Relaxed structures from a DFT study of CH2C(O)CHC(CH2)O adsorbed on Rh(111) precovered with 4.0 N per nm²

They can include metastable forms and reference structures, such as a clean host or a free molecule. Learned potentials proposed many of the starting structures, and made any amorphous part.

A slab (C5H5N4O2Rh64), relaxed in rev-vdW-DF2 with the first 32 atoms held:
80
Lattice="10.7803 0 0 -5.3901 9.336 0 0 0 22.5" pbc="T T F"
Rh 0 1.556 6
Rh 2.695 1.556 6
Rh 5.39 1.556 6
Rh 8.085 1.556 6
Rh -1.347 3.89 6
Rh 1.347 3.89 6
Rh 4.043 3.89 6
Rh 6.738 3.89 6
Rh -2.695 6.224 6
Rh 0 6.224 6
Rh 2.695 6.224 6
Rh 5.39 6.224 6
Rh -4.043 8.558 6
Rh -1.348 8.558 6
Rh 1.348 8.558 6
Rh 4.043 8.558 6
Rh 1.347 0.778 8.2
Rh 4.043 0.778 8.2
Rh 6.738 0.778 8.2
Rh 9.433 0.778 8.2
Rh 0 3.112 8.2
Rh 2.695 3.112 8.2
Rh 5.39 3.112 8.2
Rh 8.085 3.112 8.2
Rh -1.347 5.446 8.2
Rh 1.347 5.446 8.2
Rh 4.043 5.446 8.2
Rh 6.738 5.446 8.2
Rh -2.695 7.78 8.2
Rh 0 7.78 8.2
Rh 2.695 7.78 8.2
Rh 5.39 7.78 8.2
Rh 5.388 4.673 10.331
Rh -1.351 6.998 10.318
Rh 4.042 6.995 10.331
Rh -0.008 9.328 10.35
Rh 2.695 9.331 10.35
Rh -1.34 2.333 10.366
Rh 1.349 2.346 10.395
Rh 4.034 2.334 10.377
Rh 6.729 2.344 10.351
Rh -2.674 4.667 10.387
Rh 0.001 4.661 10.399
Rh 2.701 4.67 10.393
Rh 1.345 7.003 10.365
Rh 6.729 7.005 10.421
Rh -5.381 9.335 10.381
Rh -2.711 9.334 10.38
Rh 5.388 1.513 12.639
Rh -0.038 1.552 12.569
Rh 2.748 1.553 12.635
Rh 8.062 1.554 12.628
Rh -1.382 3.829 12.644
Rh 4.031 3.827 12.6
Rh 1.361 3.927 12.603
Rh 6.779 3.893 12.6
Rh -2.707 6.198 12.589
Rh 0.032 6.223 12.591
Rh 2.636 6.241 12.607
Rh -4.062 8.6 12.586
Rh -1.371 8.579 12.571
Rh 1.345 8.598 12.642
Rh 4.045 8.599 12.575
Rh 5.377 6.214 12.707
N -1.355 7.019 13.625
N 5.396 4.52 13.696
N 3.928 7.104 13.681
N 6.731 0.791 13.787
O 1.128 3.811 14.65
O -4.071 8.871 14.62
C 1.434 0.846 14.685
C 0.168 1.597 14.685
C 0.06 3.059 14.712
C 2.748 1.431 14.779
C -1.247 3.686 14.777
H 3.52 0.725 15.1
H 10.102 1.034 15.093
H -1.237 4.717 15.145
H 2.825 2.442 15.181
H 8.716 3.068 15.165

A slab (C5H5N4O2Rh64), relaxed in rev-vdW-DF2 with the first 32 atoms held:
80
Lattice="10.7803 0 0 -5.3901 9.336 0 0 0 22.5" pbc="T T F"
Rh 0 1.556 6
Rh 2.695 1.556 6
Rh 5.39 1.556 6
Rh 8.085 1.556 6
Rh -1.347 3.89 6
Rh 1.347 3.89 6
Rh 4.043 3.89 6
Rh 6.738 3.89 6
Rh -2.695 6.224 6
Rh 0 6.224 6
Rh 2.695 6.224 6
Rh 5.39 6.224 6
Rh -4.043 8.558 6
Rh -1.348 8.558 6
Rh 1.348 8.558 6
Rh 4.043 8.558 6
Rh 1.347 0.778 8.2
Rh 4.043 0.778 8.2
Rh 6.738 0.778 8.2
Rh 9.433 0.778 8.2
Rh 0 3.112 8.2
Rh 2.695 3.112 8.2
Rh 5.39 3.112 8.2
Rh 8.085 3.112 8.2
Rh -1.347 5.446 8.2
Rh 1.347 5.446 8.2
Rh 4.043 5.446 8.2
Rh 6.738 5.446 8.2
Rh -2.695 7.78 8.2
Rh 0 7.78 8.2
Rh 2.695 7.78 8.2
Rh 5.39 7.78 8.2
Rh 5.388 4.674 10.332
Rh -1.355 6.997 10.32
Rh 4.04 6.998 10.345
Rh 2.699 9.331 10.327
Rh -1.335 2.319 10.372
Rh 1.348 2.346 10.382
Rh 4.028 2.327 10.367
Rh 6.722 2.335 10.365
Rh -2.678 4.668 10.391
Rh -0.009 4.663 10.398
Rh 2.695 4.669 10.381
Rh 1.351 7.006 10.375
Rh 6.729 7.007 10.424
Rh -2.718 9.325 10.384
Rh -0.001 9.325 10.356
Rh 5.381 9.328 10.402
Rh 5.356 1.539 12.507
Rh 0.006 1.57 12.559
Rh 2.732 1.556 12.638
Rh 8.064 1.619 12.577
Rh 4.021 3.831 12.59
Rh 1.36 3.932 12.597
Rh 6.786 3.873 12.61
Rh -2.7 6.21 12.597
Rh 0.031 6.22 12.592
Rh 2.663 6.2 12.618
Rh -4.072 8.59 12.604
Rh -1.339 8.606 12.587
Rh 1.309 8.584 12.599
Rh -1.374 3.843 12.658
Rh 5.402 6.203 12.705
Rh 4.025 8.575 12.67
N -1.342 7.03 13.632
N 7.949 0.115 13.69
N 5.385 4.482 13.699
N 3.946 6.961 13.736
O 1.148 3.837 14.649
O -4.038 8.897 14.631
C 1.462 0.873 14.688
C 0.194 1.622 14.676
C 0.081 3.083 14.714
C 2.773 1.462 14.782
C -1.226 3.708 14.789
H 3.551 0.761 15.1
H 10.125 1.052 15.07
H 2.849 2.477 15.175
H 8.74 3.089 15.18
H -1.216 4.738 15.16

A slab (C5H5N4O2Rh64), relaxed in rev-vdW-DF2 with the first 32 atoms held:
80
Lattice="10.7803 0 0 -5.3901 9.336 0 0 0 22.5" pbc="T T F"
Rh 0 1.556 6
Rh 2.695 1.556 6
Rh 5.39 1.556 6
Rh 8.085 1.556 6
Rh -1.347 3.89 6
Rh 1.347 3.89 6
Rh 4.043 3.89 6
Rh 6.738 3.89 6
Rh -2.695 6.224 6
Rh 0 6.224 6
Rh 2.695 6.224 6
Rh 5.39 6.224 6
Rh -4.043 8.558 6
Rh -1.348 8.558 6
Rh 1.348 8.558 6
Rh 4.043 8.558 6
Rh 1.347 0.778 8.2
Rh 4.043 0.778 8.2
Rh 6.738 0.778 8.2
Rh 9.433 0.778 8.2
Rh 0 3.112 8.2
Rh 2.695 3.112 8.2
Rh 5.39 3.112 8.2
Rh 8.085 3.112 8.2
Rh -1.347 5.446 8.2
Rh 1.347 5.446 8.2
Rh 4.043 5.446 8.2
Rh 6.738 5.446 8.2
Rh -2.695 7.78 8.2
Rh 0 7.78 8.2
Rh 2.695 7.78 8.2
Rh 5.39 7.78 8.2
Rh 6.728 2.344 10.348
Rh 5.39 4.665 10.321
Rh -1.34 7.001 10.327
Rh 1.339 7.008 10.343
Rh 0.004 0.008 10.367
Rh 8.082 0.001 10.374
Rh -1.343 2.337 10.363
Rh 1.352 2.336 10.389
Rh 4.039 2.336 10.381
Rh -2.672 4.664 10.388
Rh 0.008 4.667 10.414
Rh 2.684 4.661 10.387
Rh -4.039 7.004 10.391
Rh 4.033 6.997 10.356
Rh -2.71 9.332 10.382
Rh -0.002 9.326 10.368
Rh 4.089 8.534 12.511
Rh -0.048 1.546 12.561
Rh 2.749 1.546 12.641
Rh 5.376 1.502 12.636
Rh 8.069 1.562 12.62
Rh -1.387 3.84 12.636
Rh 4.015 3.847 12.596
Rh 1.347 3.866 12.589
Rh 6.751 3.903 12.592
Rh -2.737 6.198 12.581
Rh 2.721 6.208 12.575
Rh 5.37 6.264 12.606
Rh -4.1 8.583 12.592
Rh -1.394 8.577 12.581
Rh -0.002 6.225 12.676
Rh 1.395 8.574 12.822
N 5.372 4.668 13.645
N -1.491 7.055 13.665
N 6.741 0.912 13.806
N 1.467 6.909 13.754
O 1.115 3.779 14.634
O -4.146 8.845 14.637
C 1.375 0.817 14.693
C 0.119 1.585 14.684
C 0.033 3.048 14.707
C 2.698 1.388 14.781
C -1.261 3.699 14.773
H 3.458 0.671 15.11
H 10.044 1.034 15.088
H -1.233 4.729 15.144
H 2.785 2.397 15.186
H 8.69 3.097 15.161

A slab (C5H5N4O2Rh64), relaxed in rev-vdW-DF2 with the first 32 atoms held:
80
Lattice="10.7803 0 0 -5.3901 9.336 0 0 0 22.5" pbc="T T F"
Rh 0 1.556 6
Rh 2.695 1.556 6
Rh 5.39 1.556 6
Rh 8.085 1.556 6
Rh -1.347 3.89 6
Rh 1.347 3.89 6
Rh 4.043 3.89 6
Rh 6.738 3.89 6
Rh -2.695 6.224 6
Rh 0 6.224 6
Rh 2.695 6.224 6
Rh 5.39 6.224 6
Rh -4.043 8.558 6
Rh -1.348 8.558 6
Rh 1.348 8.558 6
Rh 4.043 8.558 6
Rh 1.347 0.778 8.2
Rh 4.043 0.778 8.2
Rh 6.738 0.778 8.2
Rh 9.433 0.778 8.2
Rh 0 3.112 8.2
Rh 2.695 3.112 8.2
Rh 5.39 3.112 8.2
Rh 8.085 3.112 8.2
Rh -1.347 5.446 8.2
Rh 1.347 5.446 8.2
Rh 4.043 5.446 8.2
Rh 6.738 5.446 8.2
Rh -2.695 7.78 8.2
Rh 0 7.78 8.2
Rh 2.695 7.78 8.2
Rh 5.39 7.78 8.2
Rh 5.384 4.675 10.334
Rh -1.349 7.004 10.332
Rh 4.042 6.994 10.335
Rh -0.01 9.331 10.325
Rh -1.336 2.332 10.355
Rh 1.347 2.349 10.384
Rh 4.027 2.321 10.385
Rh 6.735 2.335 10.359
Rh -2.682 4.67 10.386
Rh -0.002 4.662 10.39
Rh 2.702 4.675 10.393
Rh 1.335 7.009 10.375
Rh 6.73 7.011 10.422
Rh -5.379 9.326 10.385
Rh -2.696 9.332 10.406
Rh 2.691 9.334 10.356
Rh 8.101 1.573 12.503
Rh -0.03 1.557 12.567
Rh 2.691 1.575 12.629
Rh 5.404 1.594 12.581
Rh -1.381 3.837 12.65
Rh 4.016 3.842 12.604
Rh 1.357 3.93 12.606
Rh 6.78 3.862 12.604
Rh -2.734 6.191 12.589
Rh 0.004 6.178 12.596
Rh 2.635 6.24 12.61
Rh -4.057 8.594 12.602
Rh 1.369 8.585 12.594
Rh 4.011 8.621 12.587
Rh 5.368 6.216 12.716
Rh -1.344 8.559 12.677
N 5.495 0.089 13.692
N 5.392 4.516 13.697
N -1.377 6.887 13.669
N 3.918 7.108 13.69
O -4.101 8.895 14.633
C 1.391 0.872 14.689
C 0.124 1.617 14.686
C 0.015 3.079 14.715
O 1.081 3.833 14.653
C 2.696 1.476 14.772
C -1.292 3.701 14.784
H 3.486 0.786 15.084
H 10.058 1.05 15.089
H 2.757 2.49 15.168
H 8.669 3.078 15.161
H -1.292 4.73 15.158

A slab (C5H5N4O2Rh64), relaxed in rev-vdW-DF2 with the first 32 atoms held:
80
Lattice="10.7803 0 0 -5.3901 9.336 0 0 0 22.5" pbc="T T F"
Rh 0 1.556 6
Rh 2.695 1.556 6
Rh 5.39 1.556 6
Rh 8.085 1.556 6
Rh -1.347 3.89 6
Rh 1.347 3.89 6
Rh 4.043 3.89 6
Rh 6.738 3.89 6
Rh -2.695 6.224 6
Rh 0 6.224 6
Rh 2.695 6.224 6
Rh 5.39 6.224 6
Rh -4.043 8.558 6
Rh -1.348 8.558 6
Rh 1.348 8.558 6
Rh 4.043 8.558 6
Rh 1.347 0.778 8.2
Rh 4.043 0.778 8.2
Rh 6.738 0.778 8.2
Rh 9.433 0.778 8.2
Rh 0 3.112 8.2
Rh 2.695 3.112 8.2
Rh 5.39 3.112 8.2
Rh 8.085 3.112 8.2
Rh -1.347 5.446 8.2
Rh 1.347 5.446 8.2
Rh 4.043 5.446 8.2
Rh 6.738 5.446 8.2
Rh -2.695 7.78 8.2
Rh 0 7.78 8.2
Rh 2.695 7.78 8.2
Rh 5.39 7.78 8.2
Rh 5.385 0.004 10.349
Rh 5.399 4.673 10.345
Rh -4.04 6.996 10.321
Rh 1.337 7.004 10.337
Rh 8.065 0.004 10.394
Rh -1.347 2.346 10.379
Rh 1.348 2.328 10.364
Rh 4.029 2.33 10.391
Rh 6.747 2.326 10.388
Rh -2.692 4.673 10.368
Rh 0.012 4.652 10.399
Rh 2.679 4.663 10.375
Rh -1.338 7.004 10.377
Rh 4.038 7.015 10.366
Rh -2.688 9.332 10.375
Rh 5.387 9.335 10.366
Rh 4.025 8.569 12.507
Rh -0.006 1.539 12.572
Rh 2.621 1.529 12.632
Rh 8.129 1.52 12.587
Rh -1.401 3.913 12.635
Rh 1.376 3.865 12.573
Rh 4.043 3.91 12.634
Rh 6.74 3.872 12.62
Rh -2.679 6.202 12.604
Rh -0.025 6.153 12.601
Rh 2.756 6.174 12.592
Rh 5.364 6.244 12.602
Rh -4.043 8.585 12.585
Rh -1.373 8.564 12.587
Rh 1.357 8.545 12.697
Rh 5.375 1.596 12.767
N 1.367 6.833 13.667
N -4.041 7.027 13.659
N -0.111 9.306 13.735
N 5.396 3.251 13.789
O 8.369 1.651 14.632
O 1.357 3.655 14.629
C -0.054 1.706 14.698
C -1.343 2.414 14.701
C 1.259 2.355 14.717
C 2.465 1.556 14.774
C -1.507 3.844 14.782
H 2.361 0.532 15.147
H -0.108 0.688 15.099
H 3.35 2.088 15.134
H 8.274 4.151 15.104
H -0.674 4.429 15.174
